Relaxed structures: R3m InSe(0001) on F-43m BeTe(110)

10 cells of InSe(0001) on 6 of BeTe(110), with [10-10] along [1-1-2]; the film is strained by −0.8% and −2.8% in the plane and +1.4% along its normal. The learned potential PET-MAD placed the film on the substrate, for up to three pairs of terminations. DFT then relaxed up to 6 Å on each side of the interface, with the rest of the substrate held and the rest of the film rigid, and the same atoms of each slab alone.

The interface (60 Be, 60 In, 60 Se and 60 Te atoms), relaxed in r2SCAN+rVV10:
240
Lattice="3.9915 5.6448 0 -15.966 11.2897 0 0 0 57.6" pbc="T T F"
Te 0.005 1.301 6.71
Te -7.978 6.946 6.71
Te -3.986 6.946 6.71
Te 0.005 6.946 6.71
Te -11.969 12.591 6.71
Te -7.978 12.591 6.71
Be -1.99 2.413 7.351
Be -9.974 8.058 7.351
Be -5.982 8.058 7.351
Be -1.99 8.058 7.351
Be -13.965 13.702 7.351
Be -9.974 13.702 7.351
Be 0.002 0.013 8.791
Be -7.981 5.658 8.791
Be -3.989 5.658 8.791
Be 0.002 5.658 8.791
Be -11.972 11.303 8.791
Be -7.981 11.303 8.791
Te -5.985 4.237 8.874
Te -1.993 4.237 8.874
Te 1.998 4.237 8.874
Te -13.968 9.882 8.874
Te -9.976 9.882 8.874
Te -5.985 9.882 8.874
Te 0.002 1.399 10.838
Te -7.981 7.044 10.838
Te -3.989 7.044 10.838
Te 0.002 7.044 10.838
Te -11.972 12.689 10.838
Te -7.981 12.689 10.838
Be -1.994 2.812 10.865
Be -9.977 8.457 10.865
Be -5.985 8.457 10.865
Be -1.994 8.457 10.865
Be -13.968 14.102 10.865
Be -9.977 14.102 10.865
Be 0 0 12.835
Te -5.987 4.234 12.835
Te -1.996 4.234 12.835
Te 1.996 4.234 12.835
Be -7.983 5.645 12.835
Be -3.991 5.645 12.835
Be 0 5.645 12.835
Te -13.97 9.879 12.835
Te -9.979 9.879 12.835
Te -5.987 9.879 12.835
Be -11.974 11.29 12.835
Be -7.983 11.29 12.835
Te 0 1.411 14.831
Be -1.996 2.822 14.831
Be 1.996 2.822 14.831
Te -7.983 7.056 14.831
Te -3.991 7.056 14.831
Te 0 7.056 14.831
Be -9.979 8.467 14.831
Be -5.987 8.467 14.831
Be -1.996 8.467 14.831
Te -11.974 12.701 14.831
Te -7.983 12.701 14.831
Be -9.979 14.112 14.831
Be 0 0 16.826
Te -5.987 4.234 16.826
Te -1.996 4.234 16.826
Te 1.996 4.234 16.826
Be -7.983 5.645 16.826
Be -3.991 5.645 16.826
Be 0 5.645 16.826
Te -13.97 9.879 16.826
Te -9.979 9.879 16.826
Te -5.987 9.879 16.826
Be -11.974 11.29 16.826
Be -7.983 11.29 16.826
Te 0 1.411 18.822
Be -1.996 2.822 18.822
Be 1.996 2.822 18.822
Te -7.983 7.056 18.822
Te -3.991 7.056 18.822
Te 0 7.056 18.822
Be -9.979 8.467 18.822
Be -5.987 8.467 18.822
Be -1.996 8.467 18.822
Te -11.974 12.701 18.822
Te -7.983 12.701 18.822
Be -9.979 14.112 18.822
Te -2.001 4.224 20.813
Te 1.993 4.223 20.824
Be -3.994 5.644 20.801
Be -0.003 5.639 20.798
Te -9.979 9.869 20.821
Te -5.988 9.87 20.824
Te -1.997 9.867 20.827
Be -11.971 11.288 20.797
Be -7.981 11.286 20.799
Be -3.989 11.285 20.799
Te -9.977 15.517 20.815
Be -11.975 16.928 20.797
Te -0.005 1.42 22.792
Be -2.005 2.827 22.832
Te -7.981 7.067 22.794
Te -3.998 7.074 22.797
Te -0.008 7.061 22.797
Te -11.968 12.719 22.791
Te -7.98 12.709 22.797
Be -9.97 14.128 22.84
Be 1.993 2.831 22.859
Be -9.974 8.476 22.851
Be -5.99 8.487 22.864
Be -1.999 8.482 22.868
Be -0.004 5.25 24.329
Be -4.006 5.266 24.328
Be -11.955 10.908 24.316
Be -7.98 10.903 24.337
Be -3.995 10.911 24.334
Be -11.978 16.548 24.328
Te -2.015 4.122 24.899
Te 1.993 4.122 24.943
Te -9.971 9.763 24.932
Te -2.005 9.785 24.949
Te -9.964 15.435 24.906
Te -5.985 9.78 24.951
Se 2.282 5.78 28.422
Se -4.494 6.333 28.374
Se -0.897 8.02 28.394
Se -7.72 8.575 28.392
Se -4.108 10.286 28.413
Se -10.93 10.851 28.432
Se -7.319 12.528 28.372
Se -14.096 13.09 28.396
Se -1.294 4.08 28.476
Se -10.535 14.779 28.475
In -2.639 2.206 29.737
In 0.99 3.892 29.729
In -5.814 4.466 29.695
In -2.235 6.182 29.724
In -9.045 6.72 29.709
In -5.44 8.405 29.694
In -12.228 8.952 29.718
In -8.634 10.666 29.698
In -15.413 11.251 29.739
In -11.857 12.912 29.755
In -2.643 2.202 32.509
In 0.957 3.895 32.505
In -5.831 4.461 32.491
In -2.244 6.159 32.504
In -9.03 6.719 32.498
In -5.435 8.41 32.491
In -12.219 8.975 32.505
In -8.628 10.67 32.493
In -15.416 11.239 32.51
In -11.828 12.927 32.518
Se -1.321 4.07 33.806
Se 2.271 5.764 33.806
Se -4.514 6.328 33.806
Se -0.922 8.022 33.806
Se -7.708 8.586 33.806
Se -4.115 10.28 33.806
Se -10.901 10.844 33.806
Se -7.308 12.537 33.806
Se -14.094 13.102 33.806
Se -10.502 14.795 33.806
Se -0.393 1.996 36.952
Se -3.586 4.254 36.952
Se 0.007 5.947 36.952
Se -6.779 6.512 36.952
Se -3.187 8.205 36.952
Se -9.972 8.77 36.952
Se -6.38 10.463 36.952
Se -13.165 11.028 36.952
Se -9.573 12.721 36.952
Se -12.766 14.979 36.952
In -1.315 4.079 38.261
In 2.277 5.772 38.261
In -4.509 6.337 38.261
In -0.916 8.03 38.261
In -7.702 8.595 38.261
In -4.109 10.288 38.261
In -10.895 10.853 38.261
In -7.303 12.546 38.261
In -14.088 13.111 38.261
In -10.496 14.804 38.261
In -1.312 4.083 41.045
In 2.281 5.776 41.045
In -4.505 6.341 41.045
In -0.913 8.034 41.045
In -7.698 8.599 41.045
In -4.106 10.292 41.045
In -10.891 10.857 41.045
In -7.299 12.55 41.045
In -14.085 13.114 41.045
In -10.492 14.808 41.045
Se -0.39 2 42.353
Se -3.583 4.258 42.353
Se 0.009 5.952 42.353
Se -6.776 6.516 42.353
Se -3.184 8.21 42.353
Se -9.969 8.774 42.353
Se -6.377 10.468 42.353
Se -13.163 11.032 42.353
Se -9.57 12.726 42.353
Se -12.764 14.984 42.353
Se -2.655 2.184 45.499
Se 0.938 3.878 45.499
Se -5.848 4.442 45.499
Se -2.255 6.136 45.499
Se -9.041 6.7 45.499
Se -5.449 8.393 45.499
Se -12.234 8.958 45.499
Se -8.642 10.652 45.499
Se -15.427 11.216 45.499
Se -11.835 12.909 45.499
In -0.384 2.009 46.808
In -3.577 4.267 46.808
In 0.015 5.961 46.808
In -6.77 6.525 46.808
In -3.178 8.219 46.808
In -9.964 8.783 46.808
In -6.371 10.476 46.808
In -13.157 11.041 46.808
In -9.564 12.735 46.808
In -12.758 14.992 46.808
In -0.382 2.009 49.598
In -3.575 4.267 49.598
In 0.017 5.961 49.598
In -6.768 6.525 49.598
In -3.176 8.219 49.598
In -9.961 8.783 49.598
In -6.369 10.476 49.598
In -13.155 11.041 49.598
In -9.562 12.735 49.598
In -12.755 14.992 49.598
Se -2.653 2.182 50.906
Se 0.939 3.876 50.906
Se -5.847 4.44 50.906
Se -2.254 6.134 50.906
Se -9.04 6.698 50.906
Se -5.447 8.392 50.906
Se -12.233 8.956 50.906
Se -8.641 10.649 50.906
Se -15.426 11.214 50.906
Se -11.834 12.907 50.906

The strained slab of R3m InSe(0001) alone (60 In and 60 Se atoms), relaxed in r2SCAN+rVV10:
120
Lattice="3.9915 5.6448 0 -15.966 11.2897 0 0 0 35.84" pbc="T T F"
Se -1.314 4.066 6.67
Se 2.277 5.759 6.67
Se -4.508 6.324 6.671
Se -0.915 8.018 6.671
Se -7.702 8.584 6.67
Se -4.109 10.276 6.671
Se -10.896 10.841 6.671
Se -7.302 12.534 6.671
Se -14.088 13.099 6.67
Se -10.497 14.794 6.67
In -2.635 2.198 7.98
In 0.956 3.893 7.98
In -5.829 4.457 7.981
In -2.237 6.15 7.98
In -9.022 6.716 7.981
In -5.43 8.41 7.98
In -12.217 8.973 7.98
In -8.624 10.668 7.981
In -15.41 11.233 7.98
In -11.817 12.926 7.98
In -2.643 2.204 10.767
In 0.949 3.897 10.767
In -5.836 4.462 10.767
In -2.244 6.155 10.767
In -9.03 6.72 10.767
In -5.437 8.413 10.767
In -12.223 8.978 10.767
In -8.631 10.671 10.767
In -15.416 11.236 10.767
In -11.824 12.93 10.767
Se -1.324 4.071 12.071
Se 2.268 5.765 12.071
Se -4.518 6.329 12.071
Se -0.925 8.023 12.071
Se -7.711 8.587 12.071
Se -4.118 10.281 12.071
Se -10.904 10.845 12.071
Se -7.312 12.539 12.071
Se -14.097 13.103 12.071
Se -10.505 14.797 12.071
Se -0.396 1.997 15.217
Se -3.589 4.255 15.217
Se 0.003 5.949 15.217
Se -6.782 6.513 15.217
Se -3.19 8.207 15.217
Se -9.975 8.771 15.217
Se -6.383 10.464 15.217
Se -13.169 11.029 15.217
Se -9.576 12.723 15.217
Se -12.769 14.98 15.217
In -1.318 4.08 16.525
In 2.274 5.774 16.525
In -4.512 6.338 16.525
In -0.919 8.032 16.525
In -7.705 8.596 16.525
In -4.113 10.29 16.525
In -10.898 10.854 16.525
In -7.306 12.547 16.525
In -14.091 13.112 16.525
In -10.499 14.805 16.525
In -1.315 4.084 19.31
In 2.277 5.777 19.31
In -4.508 6.342 19.31
In -0.916 8.035 19.31
In -7.701 8.6 19.31
In -4.109 10.293 19.31
In -10.894 10.858 19.31
In -7.302 12.551 19.31
In -14.088 13.116 19.31
In -10.495 14.809 19.31
Se -0.393 2.002 20.618
Se -3.586 4.26 20.618
Se 0.006 5.953 20.618
Se -6.779 6.518 20.618
Se -3.187 8.211 20.618
Se -9.973 8.775 20.618
Se -6.38 10.469 20.618
Se -13.166 11.033 20.618
Se -9.573 12.727 20.618
Se -12.767 14.985 20.618
Se -2.658 2.185 23.764
Se 0.935 3.879 23.764
Se -5.851 4.443 23.764
Se -2.258 6.137 23.764
Se -9.044 6.701 23.764
Se -5.452 8.395 23.764
Se -12.237 8.959 23.764
Se -8.645 10.653 23.764
Se -15.43 11.217 23.764
Se -11.838 12.911 23.764
In -0.387 2.01 25.072
In -3.58 4.268 25.072
In 0.012 5.962 25.072
In -6.774 6.526 25.072
In -3.181 8.22 25.072
In -9.967 8.784 25.072
In -6.374 10.478 25.072
In -13.16 11.042 25.072
In -9.568 12.736 25.072
In -12.761 14.994 25.072
In -0.385 2.01 27.862
In -3.578 4.268 27.862
In 0.014 5.962 27.862
In -6.771 6.526 27.862
In -3.179 8.22 27.862
In -9.964 8.784 27.862
In -6.372 10.478 27.862
In -13.158 11.042 27.862
In -9.565 12.736 27.862
In -12.759 14.994 27.862
Se -2.657 2.183 29.171
Se 0.936 3.877 29.171
Se -5.85 4.441 29.171
Se -2.257 6.135 29.171
Se -9.043 6.699 29.171
Se -5.451 8.393 29.171
Se -12.236 8.957 29.171
Se -8.644 10.651 29.171
Se -15.429 11.215 29.171
Se -11.837 12.909 29.171
